Relaxed structures from a DFT study of the step N-H* + HfCl4 → N-HfCl3* + HCl on Si(100)-(2×1), with one NH2 and one H on each dimer, and every NH2 on the same side of the row

They can include metastable forms, forms that only their symmetry keeps from distorting, and reference structures, such as a clean host or a free molecule. Many lattices were held, and may come from another functional. Learned potentials proposed many of the starting structures, and made any amorphous part.

A slab (28 H, 4 N and 56 Si atoms), relaxed in rev-vdW-DF2 with the first 32 atoms held:
88
Lattice="10.8715 0 0 0 10.8715 0 0 0 21" pbc="T T F"
H 6.239 0.804 4.75
H 7.35 1.914 4.75
H 8.957 3.522 4.75
H 10.068 4.632 4.75
H 0.804 6.239 4.75
H 1.914 7.35 4.75
H 3.522 8.957 4.75
H 4.632 10.068 4.75
H 0.806 0.806 4.755
H 1.912 1.912 4.755
H 3.524 3.524 4.755
H 4.63 4.63 4.755
H 6.242 6.242 4.755
H 7.348 7.348 4.755
H 8.959 8.959 4.755
H 10.066 10.066 4.755
Si 0 0 5.678
Si 5.436 0 5.678
Si 2.718 2.718 5.678
Si 8.154 2.718 5.678
Si 0 5.436 5.678
Si 5.436 5.436 5.678
Si 2.718 8.154 5.678
Si 8.154 8.154 5.678
Si 4.077 1.359 7.037
Si 9.513 1.359 7.037
Si 1.359 4.077 7.037
Si 6.795 4.077 7.037
Si 4.077 6.795 7.037
Si 9.513 6.795 7.037
Si 1.359 9.513 7.037
Si 6.795 9.513 7.037
Si 8.131 0.023 8.404
Si 5.458 2.695 8.403
Si 10.849 2.741 8.404
Si 8.176 5.413 8.403
Si 2.695 5.459 8.404
Si 0.022 8.131 8.403
Si 5.413 8.177 8.404
Si 2.74 10.849 8.403
Si 1.36 1.359 9.689
Si 4.077 4.076 9.689
Si 6.796 6.795 9.689
Si 9.513 9.512 9.689
Si 6.794 1.359 9.848
Si 9.511 4.077 9.848
Si 1.358 6.795 9.848
Si 4.075 9.512 9.848
Si 2.722 2.714 11.016
Si 5.44 5.432 11.015
Si 8.158 8.15 11.016
Si 0.004 10.868 11.015
Si 8.159 2.711 11.255
Si 0.005 5.429 11.254
Si 2.723 8.147 11.255
Si 5.441 10.865 11.254
Si 9.605 1.298 12.513
Si 4.011 1.426 12.51
Si 1.451 4.016 12.512
Si 6.728 4.144 12.51
Si 4.169 6.733 12.513
Si 9.446 6.861 12.511
Si 6.887 9.452 12.512
Si 1.292 9.579 12.51
Si 2.213 0.503 13.734
Si 4.931 3.222 13.734
Si 7.649 5.939 13.734
Si 10.367 8.658 13.735
Si 0.522 2.241 13.762
Si 3.239 4.959 13.762
Si 5.958 7.677 13.762
Si 8.675 10.395 13.762
H 2.602 0.116 15.142
H 5.32 2.834 15.142
H 8.038 5.552 15.142
H 10.756 8.27 15.142
N 8.362 0.029 15.417
N 0.211 2.746 15.416
N 2.928 5.464 15.417
N 5.646 8.183 15.416
H 7.854 0.91 15.529
H 10.574 3.626 15.529
H 2.418 6.344 15.53
H 5.137 9.063 15.528
H 10.663 2.039 16.027
H 2.509 4.756 16.027
H 5.226 7.476 16.026
H 7.941 10.194 16.027

A slab (28 H, 4 N and 56 Si atoms), relaxed in PBEsol with the first 32 atoms held:
88
Lattice="10.8715 0 0 0 10.8715 0 0 0 21" pbc="T T F"
H 6.239 0.804 4.75
H 7.35 1.914 4.75
H 8.957 3.522 4.75
H 10.068 4.632 4.75
H 0.804 6.239 4.75
H 1.914 7.35 4.75
H 3.522 8.957 4.75
H 4.632 10.068 4.75
H 0.806 0.806 4.755
H 1.912 1.912 4.755
H 3.524 3.524 4.755
H 4.63 4.63 4.755
H 6.242 6.242 4.755
H 7.348 7.348 4.755
H 8.959 8.959 4.755
H 10.066 10.066 4.755
Si 0 0 5.678
Si 5.436 0 5.678
Si 2.718 2.718 5.678
Si 8.154 2.718 5.678
Si 0 5.436 5.678
Si 5.436 5.436 5.678
Si 2.718 8.154 5.678
Si 8.154 8.154 5.678
Si 4.077 1.359 7.037
Si 9.513 1.359 7.037
Si 1.359 4.077 7.037
Si 6.795 4.077 7.037
Si 4.077 6.795 7.037
Si 9.513 6.795 7.037
Si 1.359 9.513 7.037
Si 6.795 9.513 7.037
Si 8.129 0.025 8.391
Si 5.459 2.694 8.391
Si 10.847 2.743 8.391
Si 8.177 5.412 8.391
Si 2.693 5.461 8.392
Si 0.023 8.13 8.391
Si 5.411 8.179 8.391
Si 2.741 10.848 8.391
Si 1.359 1.36 9.664
Si 4.076 4.078 9.664
Si 6.795 6.796 9.664
Si 9.512 9.514 9.664
Si 6.794 1.36 9.829
Si 9.512 4.077 9.829
Si 1.359 6.796 9.829
Si 4.076 9.513 9.829
Si 2.722 2.715 10.983
Si 5.44 5.433 10.982
Si 8.158 8.151 10.983
Si 0.004 10.869 10.982
Si 8.161 2.711 11.225
Si 0.007 5.429 11.224
Si 2.725 8.147 11.225
Si 5.443 10.865 11.224
Si 9.609 1.298 12.472
Si 4.011 1.427 12.464
Si 1.454 4.017 12.472
Si 6.728 4.146 12.463
Si 4.173 6.734 12.472
Si 9.446 6.863 12.464
Si 6.89 9.452 12.472
Si 1.292 9.581 12.463
Si 2.208 0.51 13.671
Si 0.529 2.238 13.711
Si 4.927 3.229 13.671
Si 3.247 4.956 13.71
Si 7.644 5.946 13.671
Si 5.964 7.674 13.711
Si 10.362 8.665 13.671
Si 8.682 10.392 13.71
H 2.589 0.131 15.084
H 5.307 2.849 15.084
H 8.024 5.566 15.084
H 10.743 8.285 15.084
N 8.38 0.006 15.365
N 0.227 2.723 15.366
N 2.945 5.441 15.366
N 5.662 8.16 15.366
H 7.863 0.88 15.483
H 10.58 3.597 15.484
H 2.426 6.314 15.484
H 5.143 9.034 15.483
H 10.681 2.005 15.965
H 2.528 4.721 15.964
H 5.244 7.441 15.964
H 7.961 10.159 15.964

A slab (3 Cl, 27 H, 1 Hf, 4 N and 56 Si atoms), relaxed in r2SCAN+rVV10 with the first 32 atoms held:
91
Lattice="10.8715 0 0 0 10.8715 0 0 0 24" pbc="T T F"
H 0.806 0.806 4.756
H 6.239 0.804 4.75
H 1.912 1.912 4.756
H 7.35 1.914 4.75
H 3.524 3.524 4.756
H 8.957 3.522 4.75
H 4.63 4.63 4.756
H 10.068 4.632 4.75
H 0.804 6.239 4.75
H 6.242 6.242 4.756
H 7.348 7.348 4.756
H 1.914 7.35 4.75
H 3.522 8.957 4.75
H 8.959 8.959 4.756
H 4.632 10.068 4.75
H 10.066 10.066 4.756
Si 0 0 5.678
Si 5.436 0 5.678
Si 2.718 2.718 5.678
Si 8.154 2.718 5.678
Si 0 5.436 5.678
Si 5.436 5.436 5.678
Si 2.718 8.154 5.678
Si 8.154 8.154 5.678
Si 4.077 1.359 7.037
Si 9.513 1.359 7.037
Si 1.359 4.077 7.037
Si 6.795 4.077 7.037
Si 4.077 6.795 7.037
Si 9.513 6.795 7.037
Si 1.359 9.513 7.037
Si 6.795 9.513 7.037
Si 8.133 0.031 8.391
Si 5.458 2.703 8.396
Si 10.845 2.737 8.391
Si 8.174 5.409 8.395
Si 2.697 5.459 8.39
Si 0.026 8.131 8.392
Si 5.414 8.173 8.388
Si 2.738 10.848 8.393
Si 1.351 1.356 9.668
Si 4.082 4.091 9.675
Si 6.784 6.785 9.667
Si 9.518 9.522 9.66
Si 6.808 1.376 9.831
Si 9.504 4.06 9.832
Si 1.361 6.788 9.828
Si 4.078 9.508 9.821
Si 8.157 8.153 10.949
Si 2.714 2.721 10.968
Si 5.441 5.434 11.016
Si 0.007 10.863 11.001
Si 5.446 0.009 11.197
Si 10.866 5.415 11.213
Si 2.736 8.133 11.22
Si 8.157 2.72 11.271
Si 4.019 1.441 12.43
Si 9.438 6.862 12.425
Si 6.872 9.446 12.424
Si 9.583 1.257 12.517
Si 1.43 3.997 12.474
Si 6.727 4.162 12.528
Si 4.146 6.721 12.507
Si 1.306 9.554 12.46
Si 2.276 0.462 13.654
Si 0.56 2.151 13.682
Si 4.915 3.213 13.695
Si 3.206 4.908 13.728
Si 7.643 6.004 13.679
Si 5.952 7.702 13.697
Si 10.389 8.61 13.652
Si 8.662 10.295 13.709
H 2.718 0.127 15.037
H 10.743 8.183 15.038
H 5.211 2.81 15.1
H 8.029 5.78 15.099
N 5.749 8.249 15.342
N 0.157 2.492 15.436
N 2.706 5.145 15.382
N 8.278 10.692 15.353
H 10.71 3.457 15.527
H 5.048 8.96 15.519
H 2.058 5.899 15.578
Cl 8.145 3.116 15.651
H 7.625 10.04 15.79
H 1.013 2.406 15.985
H 3.426 5.131 16.094
H 5.707 7.55 16.072
Hf 9.349 1.161 16.382
Cl 0.426 10.691 16.811
Cl 8.546 1.182 18.565

A slab (3 Cl, 27 H, 1 Hf, 4 N and 56 Si atoms), relaxed in rev-vdW-DF2 with the first 32 atoms held:
91
Lattice="10.8715 0 0 0 10.8715 0 0 0 24" pbc="T T F"
H 0.806 0.806 4.756
H 6.239 0.804 4.75
H 1.912 1.912 4.756
H 7.35 1.914 4.75
H 3.524 3.524 4.756
H 8.957 3.522 4.75
H 4.63 4.63 4.756
H 10.068 4.632 4.75
H 0.804 6.239 4.75
H 6.242 6.242 4.756
H 7.348 7.348 4.756
H 1.914 7.35 4.75
H 3.522 8.957 4.75
H 8.959 8.959 4.756
H 4.632 10.068 4.75
H 10.066 10.066 4.756
Si 0 0 5.678
Si 5.436 0 5.678
Si 2.718 2.718 5.678
Si 8.154 2.718 5.678
Si 0 5.436 5.678
Si 5.436 5.436 5.678
Si 2.718 8.154 5.678
Si 8.154 8.154 5.678
Si 4.077 1.359 7.037
Si 9.513 1.359 7.037
Si 1.359 4.077 7.037
Si 6.795 4.077 7.037
Si 4.077 6.795 7.037
Si 9.513 6.795 7.037
Si 1.359 9.513 7.037
Si 6.795 9.513 7.037
Si 8.134 0.031 8.403
Si 5.458 2.704 8.408
Si 10.845 2.736 8.403
Si 8.173 5.409 8.407
Si 2.698 5.459 8.402
Si 0.025 8.132 8.404
Si 5.414 8.173 8.4
Si 2.737 10.849 8.405
Si 1.35 1.356 9.692
Si 4.082 4.093 9.699
Si 6.784 6.784 9.69
Si 9.52 9.524 9.684
Si 1.359 6.787 9.847
Si 4.079 9.508 9.84
Si 6.811 1.379 9.851
Si 9.503 4.058 9.852
Si 2.714 2.721 11.001
Si 8.159 8.151 10.981
Si 0.007 10.864 11.04
Si 5.442 5.434 11.053
Si 5.448 0.011 11.221
Si 10.865 5.412 11.241
Si 2.737 8.132 11.246
Si 8.157 2.721 11.306
Si 4.022 1.439 12.469
Si 1.427 3.997 12.516
Si 4.142 6.723 12.549
Si 9.44 6.858 12.465
Si 6.871 9.448 12.461
Si 1.311 9.55 12.502
Si 9.581 1.257 12.566
Si 6.729 4.161 12.577
Si 2.287 0.453 13.708
Si 0.563 2.147 13.735
Si 7.646 6.008 13.736
Si 5.947 7.71 13.745
Si 10.398 8.6 13.707
Si 4.915 3.209 13.751
Si 3.201 4.91 13.778
Si 8.663 10.29 13.76
H 2.747 0.107 15.097
H 10.761 8.158 15.099
H 5.209 2.794 15.167
H 8.042 5.787 15.167
N 2.682 5.148 15.442
N 5.741 8.279 15.4
N 8.265 10.685 15.415
N 0.15 2.501 15.502
H 10.691 3.473 15.584
H 2.022 5.907 15.629
H 5.018 8.984 15.568
Cl 8.133 3.112 15.689
H 7.587 10.035 15.84
H 1.015 2.429 16.058
H 5.7 7.576 16.14
H 3.406 5.149 16.163
Hf 9.341 1.156 16.45
Cl 0.432 10.682 16.845
Cl 8.547 1.183 18.642

A slab (3 Cl, 27 H, 1 Hf, 4 N and 56 Si atoms), relaxed in PBEsol with the first 32 atoms held:
91
Lattice="10.8715 0 0 0 10.8715 0 0 0 24" pbc="T T F"
H 0.806 0.806 4.756
H 6.239 0.804 4.75
H 1.912 1.912 4.756
H 7.35 1.914 4.75
H 3.524 3.524 4.756
H 8.957 3.522 4.75
H 4.63 4.63 4.756
H 10.068 4.632 4.75
H 0.804 6.239 4.75
H 6.242 6.242 4.756
H 7.348 7.348 4.756
H 1.914 7.35 4.75
H 3.522 8.957 4.75
H 8.959 8.959 4.756
H 4.632 10.068 4.75
H 10.066 10.066 4.756
Si 0 0 5.678
Si 5.436 0 5.678
Si 2.718 2.718 5.678
Si 8.154 2.718 5.678
Si 0 5.436 5.678
Si 5.436 5.436 5.678
Si 2.718 8.154 5.678
Si 8.154 8.154 5.678
Si 4.077 1.359 7.037
Si 9.513 1.359 7.037
Si 1.359 4.077 7.037
Si 6.795 4.077 7.037
Si 4.077 6.795 7.037
Si 9.513 6.795 7.037
Si 1.359 9.513 7.037
Si 6.795 9.513 7.037
Si 8.131 0.031 8.39
Si 5.457 2.704 8.396
Si 10.844 2.739 8.389
Si 8.174 5.408 8.394
Si 2.696 5.461 8.391
Si 0.029 8.129 8.392
Si 5.413 8.175 8.388
Si 2.738 10.847 8.393
Si 1.349 1.357 9.666
Si 4.082 4.095 9.677
Si 6.782 6.784 9.666
Si 9.519 9.523 9.657
Si 6.806 1.376 9.828
Si 9.504 4.061 9.83
Si 1.363 6.789 9.83
Si 4.077 9.507 9.821
Si 8.162 8.148 10.947
Si 2.716 2.719 10.969
Si 5.441 5.437 11.024
Si 0.006 10.864 11.002
Si 5.443 0.008 11.194
Si 10.87 5.414 11.21
Si 2.743 8.13 11.223
Si 8.155 2.721 11.263
Si 4.018 1.437 12.432
Si 9.445 6.859 12.424
Si 6.872 9.444 12.413
Si 9.573 1.258 12.511
Si 1.43 3.996 12.472
Si 6.731 4.158 12.523
Si 4.149 6.722 12.521
Si 1.31 9.555 12.453
Si 10.39 8.618 13.643
Si 2.264 0.466 13.652
Si 0.549 2.149 13.672
Si 4.919 3.213 13.687
Si 3.21 4.899 13.729
Si 7.65 5.998 13.674
Si 5.968 7.703 13.699
Si 8.662 10.291 13.699
H 10.743 8.208 15.049
H 2.693 0.129 15.054
H 5.231 2.813 15.105
H 8.036 5.746 15.105
N 0.12 2.496 15.425
N 2.712 5.114 15.394
N 5.799 8.268 15.353
N 8.266 10.672 15.352
H 10.632 3.459 15.501
H 5.063 8.954 15.539
Cl 8.122 3.104 15.649
H 2.067 5.879 15.603
H 7.586 10.012 15.762
H 0.98 2.437 15.989
H 3.445 5.083 16.105
H 5.793 7.56 16.089
Hf 9.336 1.151 16.366
Cl 0.431 10.714 16.778
Cl 8.568 1.18 18.555
